Relaxed structures from a DFT study of an interstitial O2 molecule in amorphous In-Zn oxide (In:Zn = 5:1)

They can include metastable forms and reference structures, such as a clean host or a free molecule. Learned potentials proposed many of the starting structures, and made any amorphous part.

A periodic cell (In60O104Zn12, net moment 2 μB), relaxed in r2SCAN:
176
Lattice="13.2983 0 0 0 13.2983 0 0 0 13.2983" pbc="T T T"
In 2.928 0.816 0.003
O 5.93 11.216 0.061
In 12.516 5.325 0.324
In 0.764 11.704 0.348
Zn 6.295 13.135 0.28
O 11.042 6.893 0.433
In 7.932 10.441 0.408
In 6.841 5.418 0.52
In 4.292 7.507 0.495
O 0.789 0.611 0.587
O 0.473 3.672 0.605
O 8.563 8.368 0.616
In 10.94 9.007 0.788
O 2.965 12.165 0.83
O 3.267 2.672 0.859
O 0.688 6.745 0.906
O 13.001 9.848 0.93
In 10.128 13.055 0.915
O 2.964 8.955 1.116
O 10.084 10.924 1.209
O 3.368 5.556 1.455
Zn 10.088 3.903 1.648
O 11.566 1.195 1.734
O 5.973 7.121 1.737
O 6.1 0.935 1.858
O 8.726 5.509 1.893
In 5.083 2.681 2.008
In 1.863 3.729 2.156
O 6.053 4.504 2.311
O 11.659 4.892 2.377
Zn 10.493 6.48 2.513
O 0.835 11.764 2.528
O 8.948 2.696 2.6
In 7.812 7.942 2.594
O 7.644 10.116 2.594
In 0.132 0.492 2.688
In 1.32 7.152 2.776
Zn 2.886 11.875 2.792
Zn 4.737 5.939 2.919
O 10.126 8.411 2.893
Zn 13.057 10.176 2.922
O 9.287 13.015 2.859
In 7.563 1.02 3.274
O 0.878 2.288 3.338
In 9.603 10.814 3.285
O 3.595 3.147 3.495
In 7.777 4.387 3.494
O 13.127 8.325 3.534
In 10.524 1.478 3.639
O 1.111 5.197 3.59
O 3.105 7.362 3.775
O 4.314 10.946 3.804
O 2.98 0.041 4.008
O 12.013 0.057 4.109
O 7.676 6.632 4.249
O 11.51 10.466 4.187
O 6.474 2.666 4.318
In 12.388 4.657 4.374
In 6.537 10.675 4.375
O 5.928 8.704 4.545
O 6.651 12.793 4.452
O 10.946 6.217 4.679
In 3.892 9.082 4.665
O 1.639 10.064 4.692
In 2.268 1.811 4.834
In 11.431 8.328 4.812
O 11.353 2.942 4.868
O 4.739 5.538 4.862
O 8.833 1.38 4.978
In 2.554 5.521 5.112
O 8.587 10.931 5.152
In 4.655 12.86 5.164
In 4.776 3.445 5.278
Zn 6.112 6.964 5.407
O 8.298 4.383 5.458
O 1.182 9.399 5.603
In 11.917 12.016 5.619
In 9.117 6.2 5.821
O 4.172 1.429 5.996
In 8.422 12.929 5.98
O 2.666 3.652 6.058
O 9.71 8.248 6.092
O 0.752 1.339 6.24
In 7.596 2.644 6.318
O 0.029 4.808 6.269
O 5.447 11.454 6.495
O 10.611 0.142 6.605
O 2.054 6.795 6.563
O 3.559 9.211 6.694
O 0.318 11.507 6.653
In 11.053 2.191 6.754
O 12.401 8.179 6.826
Zn 9.134 10.027 6.893
O 7.094 0.832 7.231
O 5.665 3.539 7.241
O 10.999 10.783 7.172
O 5.738 7.068 7.304
In 0.935 3.183 7.353
O 9.276 2.895 7.523
In 0.182 6.487 7.513
In 1.064 13.189 7.701
O 8.548 11.791 7.763
In 3.5 7.444 7.86
In 12.789 9.994 7.938
In 4.431 1.808 8.027
O 8.955 6.156 7.957
In 10.437 7.665 8.069
In 4.099 10.7 8.07
O 12.301 2.752 8.246
In 6.644 12.317 8.325
O 2.246 1.746 8.51
In 5.85 5.258 8.507
Zn 6.876 8.388 8.519
In 10.491 12.419 8.476
O 8.719 9.005 8.589
O 2.431 11.88 8.592
O 4.739 13.098 8.613
O 11.865 6.16 8.903
O 12.642 12.928 8.941
O 6.031 10.23 8.97
O 1.39 7.156 9.122
O 0.972 4.195 9.275
O 4.008 5.916 9.323
O 11.45 8.969 9.401
In 8.91 2.605 9.459
O 3.715 8.868 9.456
O 10.01 0.841 9.717
O 7.183 4.059 9.728
O 0.573 10.289 9.686
In 12.136 4.143 9.833
O 6.656 6.913 9.856
O 4.797 2.241 10.045
In 8.517 5.769 10.051
O 10.072 4.141 10.332
In 1.718 2.421 10.431
In 1.843 8.771 10.376
O 10.222 11.648 10.436
In 9.562 9.591 10.478
O 6.849 12.68 10.485
In 1.715 5.679 10.607
In 1.825 11.848 10.588
In 4.665 0.16 10.662
In 12.004 0.325 10.761
In 4.765 7.334 10.793
In 11.841 7.297 10.831
O 9.721 7.266 10.873
In 6.064 10.596 11.074
O 4.074 11.484 11.107
O 2.435 0.55 11.245
O 12.981 2.208 11.155
Zn 12.448 10.274 11.195
In 8.819 13.139 11.254
In 6.269 2.802 11.354
O 12.877 5.499 11.449
O 8.228 2.087 11.47
O 2.588 3.997 11.482
O 0.112 8.406 11.548
O 7.947 10.077 11.646
O 13.219 12.066 11.721
O 2.683 7.239 11.774
O 10.973 9.373 12.048
Zn 9.427 3.615 12.152
O 5.023 8.911 12.2
O 1.927 10.336 12.233
O 8.293 5.274 12.309
O 10.844 0.62 12.463
O 5.155 6.071 12.504
O 5.001 0.894 12.571
Zn 9.282 6.929 12.806
In 3.831 4.446 12.994
In 3.905 10.552 13.12
O 5.795 3.583 13.18
O 10.972 3.673 13.245
O 8.256 12.694 13.25
In 12.484 2.104 13.291
In 1.177 8.507 13.292

A periodic cell (In60O104Zn12, net moment 2 μB), relaxed in HSE06:
176
Lattice="13.2983 0 0 0 13.2983 0 0 0 13.2983" pbc="T T T"
In 2.887 0.784 0.008
In 12.477 2.097 0.002
O 5.938 11.176 0.075
In 12.518 5.323 0.333
Zn 6.288 13.103 0.305
O 11.047 6.893 0.433
In 7.94 10.425 0.39
In 0.772 11.68 0.355
In 6.837 5.389 0.509
In 4.323 7.498 0.483
O 0.772 0.587 0.592
O 0.452 3.666 0.637
O 8.567 8.363 0.616
O 3.249 2.661 0.837
In 10.942 9.006 0.777
O 2.939 12.125 0.841
O 0.683 6.753 0.921
O 13.014 9.831 0.923
In 10.112 13.044 0.911
O 2.994 8.934 1.073
O 10.082 10.918 1.214
O 3.391 5.533 1.433
O 11.555 1.178 1.735
Zn 10.101 3.905 1.67
O 5.991 7.076 1.72
O 6.145 0.954 1.861
O 8.726 5.492 1.897
In 5.066 2.648 1.951
In 1.866 3.696 2.163
O 6.089 4.434 2.277
O 11.668 4.907 2.397
Zn 10.491 6.483 2.501
O 0.816 11.764 2.532
O 8.965 2.697 2.632
In 7.823 7.928 2.575
O 7.654 10.096 2.576
In 0.106 0.474 2.683
In 1.273 7.138 2.799
Zn 2.888 11.879 2.811
O 9.276 13.013 2.847
Zn 4.756 5.851 2.875
O 10.141 8.41 2.879
Zn 13.026 10.182 2.916
In 7.562 1.026 3.298
O 0.926 2.227 3.325
In 9.59 10.822 3.281
O 3.625 3.111 3.471
In 7.785 4.372 3.5
In 10.52 1.466 3.642
O 1.115 5.177 3.592
O 13.127 8.345 3.564
O 3.037 7.388 3.804
O 4.315 10.919 3.812
O 2.999 0.012 4.064
O 12.006 0.06 4.123
O 7.694 6.643 4.235
O 11.482 10.478 4.194
In 6.522 10.679 4.305
O 6.493 2.669 4.36
In 12.374 4.667 4.396
O 6.627 12.781 4.445
O 5.929 8.717 4.534
O 10.951 6.227 4.698
In 3.901 9.068 4.669
In 2.277 1.788 4.847
O 4.732 5.524 4.817
In 11.42 8.337 4.809
O 1.607 10.137 4.804
O 11.367 2.931 4.862
O 8.838 1.357 4.981
In 2.562 5.532 5.1
O 8.558 10.941 5.134
In 4.665 12.876 5.213
In 4.768 3.43 5.27
Zn 6.11 6.964 5.373
O 8.276 4.405 5.468
O 1.185 9.377 5.62
In 11.899 12.022 5.629
In 9.123 6.211 5.813
O 4.169 1.444 6.027
O 2.649 3.654 6.015
In 8.4 12.922 5.982
O 9.717 8.26 6.086
O 0.784 1.344 6.273
In 7.592 2.645 6.315
O 0.021 4.825 6.279
O 10.61 0.147 6.617
O 2.08 6.748 6.596
O 5.403 11.495 6.554
In 11.051 2.187 6.741
O 3.587 9.194 6.691
O 0.284 11.528 6.676
O 12.402 8.2 6.836
Zn 9.125 10.046 6.889
O 7.086 0.826 7.199
O 5.644 3.552 7.241
O 10.986 10.8 7.187
O 5.757 7.069 7.276
In 0.94 3.198 7.353
O 9.273 2.869 7.51
In 0.189 6.51 7.506
In 1.05 13.189 7.723
O 8.523 11.81 7.764
O 9.005 6.176 7.94
In 3.518 7.441 7.857
In 12.773 10.017 7.952
In 4.411 1.841 8.063
In 10.453 7.698 8.053
In 4.085 10.684 8.074
O 12.287 2.788 8.219
In 6.617 12.343 8.333
O 2.247 1.789 8.534
In 5.864 5.287 8.466
Zn 6.877 8.417 8.53
In 10.471 12.434 8.481
O 8.731 9.014 8.591
O 2.444 11.898 8.596
O 4.749 13.168 8.672
O 11.878 6.19 8.899
O 6.014 10.246 8.981
O 12.629 12.94 8.956
O 1.38 7.138 9.132
O 0.948 4.192 9.287
O 4.047 5.931 9.3
O 3.7 8.861 9.445
O 11.449 8.98 9.406
In 8.972 2.621 9.45
O 10.016 0.844 9.732
O 7.227 4.112 9.665
O 0.594 10.281 9.674
In 12.132 4.185 9.788
O 6.662 6.925 9.839
In 8.533 5.809 10.015
O 4.843 2.267 10.082
O 10.09 4.17 10.315
In 1.689 2.42 10.449
In 1.838 8.755 10.365
O 10.188 11.659 10.424
In 9.567 9.607 10.478
O 6.856 12.679 10.495
In 1.667 5.679 10.625
In 1.856 11.84 10.593
In 4.691 0.194 10.711
In 12.012 0.299 10.786
In 4.763 7.325 10.783
In 11.843 7.307 10.819
O 9.735 7.265 10.875
In 6.067 10.604 11.075
O 4.088 11.498 11.119
O 2.423 0.552 11.244
O 12.981 2.173 11.181
Zn 12.479 10.257 11.208
In 8.813 13.153 11.248
In 6.337 2.949 11.268
O 8.238 2.131 11.427
O 2.558 4.007 11.48
O 12.856 5.505 11.452
O 0.115 8.395 11.551
O 7.937 10.049 11.639
O 13.241 12.047 11.727
O 2.669 7.227 11.752
O 10.972 9.383 12.047
Zn 9.454 3.649 12.136
O 5.019 8.899 12.175
O 1.936 10.32 12.218
O 8.277 5.275 12.3
O 10.845 0.595 12.471
O 5.147 6.061 12.49
O 4.92 0.799 12.658
Zn 9.286 6.926 12.8
In 3.822 4.433 12.971
O 5.78 3.576 13.118
In 3.908 10.543 13.105
O 8.259 12.682 13.231
O 10.973 3.667 13.262
In 1.201 8.489 13.282

A periodic cell (In60O104Zn12, charge -1, net moment 1 μB), relaxed in r2SCAN:
176
Lattice="13.2983 0 0 0 13.2983 0 0 0 13.2983" pbc="T T T"
In 2.908 0.784 0.036
O 5.925 11.222 0.058
In 0.589 11.693 0.239
Zn 6.393 13.135 0.242
In 12.524 5.318 0.277
O 11.023 6.852 0.369
In 7.9 10.395 0.38
O 0.802 0.644 0.505
In 6.811 5.325 0.506
In 4.276 7.434 0.53
O 8.484 8.328 0.526
O 0.486 3.673 0.57
In 10.969 8.954 0.752
O 0.681 6.719 0.908
O 13.093 9.69 0.93
O 2.821 12.118 0.926
O 3.326 2.594 1.003
In 10.445 12.838 0.953
O 2.996 8.929 1.066
O 9.938 10.753 1.189
O 3.364 5.481 1.437
O 6.288 1.03 1.727
Zn 10.476 3.423 1.7
O 12.424 12.097 1.7
O 11.487 1.555 1.797
O 5.922 6.971 1.764
O 8.56 5.707 1.876
In 1.85 3.799 2.127
O 6.039 4.247 2.324
O 11.647 4.848 2.36
Zn 10.426 6.371 2.407
In 4.916 2.353 2.474
In 7.809 7.824 2.498
In 0.014 0.529 2.572
O 8.958 2.765 2.643
O 7.536 9.985 2.605
In 1.123 7.226 2.809
O 10.132 8.319 2.824
Zn 12.771 10.31 2.81
Zn 3.491 12.262 2.769
Zn 4.751 5.69 2.888
O 9.464 12.958 2.852
In 7.735 0.967 3.094
O 1.005 2.197 3.242
In 9.454 10.708 3.267
In 7.809 4.432 3.401
O 1.537 12.264 3.502
O 3.876 0.658 3.609
O 3.473 3.459 3.635
O 0.995 5.223 3.573
O 13.082 8.481 3.627
O 4.328 10.889 3.712
O 1.196 10.998 3.711
In 10.566 1.416 3.756
O 2.904 7.413 3.792
O 12.15 0.182 4.245
O 11.331 10.473 4.192
O 6.851 12.684 4.225
O 7.619 6.697 4.29
In 12.329 4.679 4.401
In 6.374 10.613 4.385
O 6.182 2.349 4.458
In 3.593 9.185 4.636
O 10.844 6.171 4.655
O 5.634 8.733 4.707
In 2.341 1.821 4.767
In 11.362 8.298 4.771
O 8.797 1.354 4.922
O 11.289 2.978 4.924
O 4.717 5.593 4.859
In 2.513 5.548 5.025
O 8.497 10.803 5.173
In 5.25 0.121 5.316
In 4.714 3.56 5.438
O 8.066 4.375 5.422
Zn 6.013 7.021 5.387
In 11.93 11.966 5.57
In 9.03 6.178 5.806
In 8.472 12.831 5.859
O 2.634 3.746 6.132
O 9.7 8.215 6.096
O 0.843 1.344 6.186
O 3.972 1.488 6.15
In 7.541 2.577 6.255
O 13.262 4.798 6.287
O 5.442 11.577 6.414
O 10.592 0.106 6.544
O 0.37 11.436 6.545
O 2.067 6.751 6.562
O 3.294 9.307 6.682
In 11.064 2.143 6.779
O 12.411 8.147 6.775
O 6.865 0.679 6.852
Zn 9.129 10.004 6.889
O 11.013 10.758 7.152
In 0.938 3.187 7.341
O 5.64 3.522 7.338
O 5.679 7.102 7.328
O 9.195 2.698 7.49
In 0.205 6.482 7.501
In 1.064 13.152 7.616
O 8.552 11.85 7.738
In 3.471 7.492 7.835
In 12.85 9.946 7.836
O 8.983 6.12 7.927
In 4.083 10.766 7.93
In 10.461 7.654 8.039
In 4.289 1.873 8.151
O 12.295 2.763 8.246
In 6.643 12.322 8.306
In 10.504 12.392 8.444
In 5.83 5.302 8.515
Zn 6.841 8.421 8.509
O 2.171 1.75 8.552
O 8.706 8.996 8.573
O 2.477 11.962 8.559
O 4.79 13.189 8.658
O 12.62 12.963 8.825
O 11.88 6.172 8.89
O 6 10.275 8.905
O 1.406 7.166 9.106
O 1.004 4.211 9.268
O 3.984 5.923 9.355
O 3.755 8.872 9.437
O 11.47 8.981 9.367
In 9.028 2.625 9.471
O 7.25 4.087 9.634
O 0.626 10.296 9.581
O 10.061 0.823 9.729
In 12.193 4.172 9.838
O 6.661 6.924 9.847
In 8.535 5.795 10.019
O 4.774 2.288 10.134
O 10.12 4.184 10.314
In 1.867 8.793 10.336
O 10.234 11.632 10.405
In 1.729 2.429 10.472
In 9.562 9.58 10.466
O 6.884 12.704 10.472
In 1.822 5.674 10.572
In 1.879 11.857 10.552
In 4.71 0.175 10.717
In 12.03 0.333 10.69
In 4.767 7.34 10.816
O 9.739 7.28 10.841
In 11.868 7.304 10.808
In 6.024 10.575 11.046
O 12.978 2.233 11.082
Zn 12.451 10.256 11.057
O 4.075 11.487 11.113
O 2.444 0.552 11.247
In 6.38 2.924 11.227
In 8.856 13.113 11.285
O 8.295 2.105 11.431
O 12.921 5.523 11.427
O 2.59 3.985 11.548
O 0.128 8.441 11.499
O 7.926 10.101 11.589
O 13.225 12.058 11.565
O 2.669 7.273 11.758
O 10.998 9.389 12.021
Zn 9.445 3.667 12.161
O 5.032 8.917 12.199
O 1.913 10.37 12.214
O 8.275 5.262 12.258
O 11.01 0.567 12.513
O 5.119 6.037 12.501
O 4.928 0.761 12.66
Zn 9.245 6.912 12.768
O 5.883 3.556 13.053
In 3.919 4.277 13.054
In 12.542 2.094 13.204
O 11.033 3.674 13.163
In 1.237 8.448 13.235
In 3.878 10.556 13.153
O 8.378 12.677 13.277

A periodic cell (In60O104Zn12, charge -1, net moment 1 μB), relaxed in HSE06:
176
Lattice="13.2983 0 0 0 13.2983 0 0 0 13.2983" pbc="T T T"
In 2.906 0.769 0.035
O 5.935 11.197 0.069
In 0.592 11.698 0.237
In 12.528 5.321 0.275
Zn 6.394 13.116 0.253
O 11.026 6.859 0.377
In 7.901 10.373 0.368
O 0.809 0.638 0.512
In 6.808 5.321 0.501
In 4.293 7.431 0.535
O 8.466 8.317 0.53
O 0.478 3.678 0.599
In 10.977 8.957 0.739
O 0.671 6.735 0.91
O 13.092 9.692 0.918
O 2.828 12.109 0.924
In 10.444 12.819 0.945
O 3.336 2.579 0.996
O 3.011 8.915 1.028
O 9.929 10.741 1.192
O 3.366 5.461 1.43
O 6.3 1.021 1.743
Zn 10.511 3.417 1.72
O 12.427 12.096 1.689
O 11.509 1.563 1.818
O 5.926 6.949 1.759
O 8.55 5.7 1.89
In 1.858 3.766 2.138
O 6.066 4.215 2.304
O 11.65 4.864 2.381
Zn 10.424 6.38 2.39
In 4.92 2.329 2.478
In 7.814 7.81 2.497
In 0.006 0.519 2.575
O 8.974 2.748 2.647
O 7.544 9.967 2.613
In 1.094 7.203 2.815
O 10.126 8.321 2.821
Zn 12.762 10.298 2.808
Zn 3.5 12.258 2.778
O 9.466 12.954 2.831
Zn 4.759 5.624 2.864
In 7.749 0.951 3.095
O 1.056 2.143 3.235
In 9.452 10.698 3.266
In 7.821 4.404 3.39
O 1.523 12.232 3.494
O 3.893 0.642 3.641
O 3.497 3.436 3.62
O 1.002 5.206 3.58
O 13.044 8.455 3.605
O 4.332 10.864 3.697
O 1.206 10.985 3.694
In 10.571 1.405 3.758
O 2.838 7.448 3.829
O 12.141 0.164 4.242
O 11.322 10.476 4.199
O 6.841 12.687 4.235
O 7.618 6.711 4.302
In 12.319 4.688 4.42
In 6.371 10.618 4.359
O 6.189 2.377 4.471
In 3.595 9.191 4.648
O 10.851 6.178 4.685
O 5.626 8.759 4.743
In 2.359 1.816 4.783
O 4.694 5.591 4.835
In 11.354 8.298 4.77
O 8.802 1.338 4.916
O 11.315 2.961 4.923
In 2.504 5.567 5.031
O 8.494 10.824 5.167
In 5.257 0.135 5.337
In 4.703 3.566 5.44
O 8.113 4.367 5.398
Zn 5.993 7.025 5.372
In 11.914 11.968 5.578
In 9.029 6.189 5.798
In 8.46 12.836 5.865
O 2.616 3.746 6.093
O 9.714 8.224 6.1
O 0.88 1.342 6.213
O 3.993 1.512 6.164
In 7.542 2.584 6.238
O 13.274 4.818 6.288
O 5.413 11.604 6.43
O 10.594 0.117 6.553
O 2.091 6.724 6.602
O 0.341 11.453 6.567
O 3.292 9.314 6.687
O 6.868 0.69 6.845
In 11.047 2.153 6.776
O 12.423 8.168 6.778
Zn 9.132 10.021 6.889
O 11.008 10.781 7.17
In 0.943 3.196 7.34
O 5.629 3.549 7.333
O 5.669 7.096 7.323
O 9.177 2.671 7.495
In 0.206 6.502 7.494
In 1.045 13.151 7.633
O 8.538 11.876 7.739
In 3.488 7.504 7.837
In 12.835 9.958 7.844
O 8.998 6.138 7.914
In 4.065 10.779 7.923
In 10.46 7.668 8.032
In 4.292 1.881 8.165
O 12.283 2.798 8.218
In 6.624 12.324 8.3
In 10.495 12.413 8.449
In 5.821 5.317 8.513
Zn 6.835 8.433 8.519
O 2.186 1.787 8.566
O 8.705 9.005 8.574
O 2.472 11.978 8.57
O 4.795 13.21 8.676
O 12.608 12.987 8.843
O 11.88 6.185 8.875
O 5.972 10.285 8.905
O 1.379 7.148 9.12
O 0.991 4.203 9.277
O 3.99 5.934 9.355
O 3.732 8.863 9.437
O 11.461 8.978 9.364
In 9.05 2.63 9.472
O 7.262 4.124 9.615
O 0.633 10.287 9.573
O 10.062 0.825 9.756
In 12.191 4.193 9.815
O 6.651 6.93 9.843
In 8.536 5.815 10.001
O 4.825 2.28 10.133
O 10.127 4.192 10.299
In 1.849 8.774 10.326
O 10.2 11.635 10.389
In 1.715 2.425 10.481
In 9.561 9.585 10.463
O 6.88 12.688 10.463
In 1.822 5.664 10.564
In 1.892 11.849 10.561
In 4.723 0.182 10.729
In 12.033 0.327 10.713
In 4.752 7.339 10.819
O 9.752 7.272 10.833
In 11.877 7.303 10.781
In 6.02 10.573 11.043
O 12.984 2.216 11.095
Zn 12.464 10.246 11.068
O 4.085 11.494 11.121
O 2.444 0.554 11.249
In 6.406 2.977 11.198
In 8.833 13.1 11.264
O 8.293 2.128 11.404
O 12.9 5.524 11.423
O 2.591 3.982 11.54
O 0.118 8.44 11.504
O 7.914 10.081 11.581
O 13.235 12.051 11.564
O 2.648 7.267 11.738
O 10.983 9.402 12.019
Zn 9.463 3.693 12.151
O 5.025 8.918 12.18
O 1.912 10.374 12.212
O 8.27 5.27 12.261
O 11.053 0.559 12.544
O 5.101 6.044 12.505
O 4.912 0.718 12.678
Zn 9.252 6.921 12.759
O 5.874 3.579 13.013
In 3.911 4.27 13.05
In 3.879 10.554 13.141
In 12.553 2.094 13.215
O 11.041 3.673 13.175
In 1.24 8.449 13.23
O 8.393 12.669 13.249

A periodic cell (In60O104Zn12, charge -2), relaxed in r2SCAN:
176
Lattice="13.2983 0 0 0 13.2983 0 0 0 13.2983" pbc="T T T"
In 2.893 0.788 0.027
O 5.945 11.202 0.057
Zn 6.408 13.115 0.235
In 12.501 5.304 0.27
In 0.618 11.662 0.279
O 11.002 6.854 0.434
In 7.923 10.359 0.398
O 0.815 0.62 0.542
In 6.844 5.342 0.497
In 4.332 7.456 0.533
O 8.33 8.257 0.518
O 0.488 3.671 0.559
In 11.091 8.954 0.81
O 0.685 6.689 0.866
O 13.168 9.67 0.93
O 2.802 12.085 0.858
O 3.32 2.618 0.953
In 10.471 12.804 0.981
O 3.038 8.937 1.055
O 9.952 10.706 1.196
O 3.353 5.525 1.422
O 6.308 0.999 1.727
Zn 10.509 3.371 1.705
O 12.434 12.043 1.729
O 11.52 1.495 1.808
O 5.921 6.949 1.787
O 8.517 5.657 2.013
In 1.842 3.777 2.119
O 6.015 4.231 2.215
In 4.916 2.339 2.409
O 11.639 4.824 2.357
Zn 10.388 6.345 2.45
In 7.8 7.806 2.523
O 8.976 2.656 2.587
O 7.527 9.998 2.625
In 0.084 0.409 2.659
Zn 3.279 12.294 2.729
In 1.125 7.192 2.766
O 10.069 8.336 2.828
Zn 4.757 5.637 2.855
Zn 12.951 10.275 2.893
O 9.463 12.901 2.876
In 7.721 0.879 3.122
O 0.998 2.174 3.229
In 9.486 10.651 3.289
In 7.748 4.203 3.378
O 3.826 0.729 3.493
O 12.933 8.344 3.467
O 3.504 3.489 3.571
O 1.001 5.203 3.564
In 10.562 1.385 3.748
O 1.405 10.752 3.661
O 1.541 12.248 3.654
O 2.724 7.575 3.939
O 4.312 11.289 3.995
O 11.384 10.451 4.204
O 12.136 0.185 4.285
O 6.307 2.54 4.345
O 6.815 12.694 4.334
In 12.31 4.684 4.396
O 7.535 6.992 4.428
In 6.396 10.561 4.414
O 10.8 6.169 4.637
O 5.3 8.856 4.584
In 3.271 9.508 4.628
In 2.348 1.835 4.746
O 4.679 5.632 4.815
In 11.356 8.286 4.775
O 8.79 1.346 4.926
O 11.28 2.971 4.9
In 2.507 5.591 5.013
O 8.491 10.802 5.188
In 4.955 13.093 5.17
Zn 5.827 7.197 5.319
In 4.736 3.569 5.37
O 8.039 4.436 5.381
In 11.944 11.951 5.582
In 8.952 6.245 5.772
In 8.415 12.853 5.916
O 4.067 1.434 6.056
O 2.646 3.711 6.051
O 9.732 8.239 6.119
O 0.863 1.35 6.185
In 7.56 2.608 6.252
O 13.267 4.796 6.267
O 5.505 11.536 6.525
O 10.587 0.108 6.563
O 0.368 11.434 6.583
O 2.113 6.617 6.68
O 3.186 9.403 6.721
In 11.091 2.141 6.762
O 12.451 8.139 6.758
Zn 9.145 10.016 6.907
O 6.958 0.767 7.029
O 11.028 10.756 7.174
In 0.976 3.194 7.319
O 5.627 3.559 7.287
O 5.65 7.181 7.304
O 9.25 2.806 7.456
In 0.201 6.462 7.512
In 1.064 13.158 7.611
In 3.49 7.567 7.803
In 12.863 9.93 7.845
O 8.568 11.826 7.767
O 8.941 6.144 7.91
In 10.453 7.636 8.038
In 4.089 10.779 8.016
In 4.378 1.812 8.073
O 12.332 2.751 8.231
In 6.664 12.339 8.338
O 2.244 1.775 8.515
In 5.827 5.344 8.462
Zn 6.859 8.446 8.524
In 10.523 12.397 8.452
O 8.727 8.997 8.593
O 2.454 11.973 8.584
O 4.773 13.13 8.674
O 12.64 12.981 8.849
O 11.86 6.137 8.867
O 6.025 10.265 8.956
O 1.336 7.189 9.142
O 1.014 4.213 9.249
O 3.985 5.959 9.339
In 9.029 2.616 9.427
O 3.742 8.896 9.437
O 11.479 8.949 9.366
O 7.252 4.111 9.586
O 0.597 10.305 9.606
O 10.069 0.826 9.73
In 12.201 4.138 9.838
O 6.664 6.923 9.824
In 8.546 5.795 10.008
O 4.827 2.254 10.07
O 10.122 4.17 10.298
In 1.856 8.808 10.343
In 1.756 2.432 10.435
O 10.278 11.637 10.42
In 1.866 5.676 10.53
In 9.6 9.582 10.476
O 6.9 12.712 10.506
In 1.865 11.865 10.565
In 4.712 0.184 10.724
In 12.044 0.321 10.714
O 9.766 7.269 10.839
In 11.905 7.277 10.768
In 4.777 7.352 10.803
O 13.008 2.218 11.095
Zn 12.46 10.247 11.106
In 6.07 10.597 11.072
O 4.094 11.488 11.099
O 2.448 0.564 11.236
In 6.393 2.956 11.172
In 8.886 13.125 11.31
O 8.3 2.118 11.398
O 12.907 5.496 11.42
O 2.632 3.99 11.508
O 0.12 8.428 11.521
O 7.971 10.106 11.604
O 13.242 12.052 11.611
O 2.685 7.271 11.742
Zn 9.461 3.658 12.144
O 11.001 9.385 12.065
O 5.06 8.918 12.183
O 1.94 10.326 12.165
O 8.316 5.273 12.273
O 11.005 0.545 12.522
O 5.145 6.058 12.493
O 4.913 0.73 12.683
Zn 9.269 6.969 12.76
O 5.89 3.575 12.992
In 3.93 4.313 13.043
In 3.892 10.55 13.11
In 12.57 2.058 13.239
O 11.041 3.64 13.162
In 1.286 8.417 13.222
O 8.399 12.665 13.293
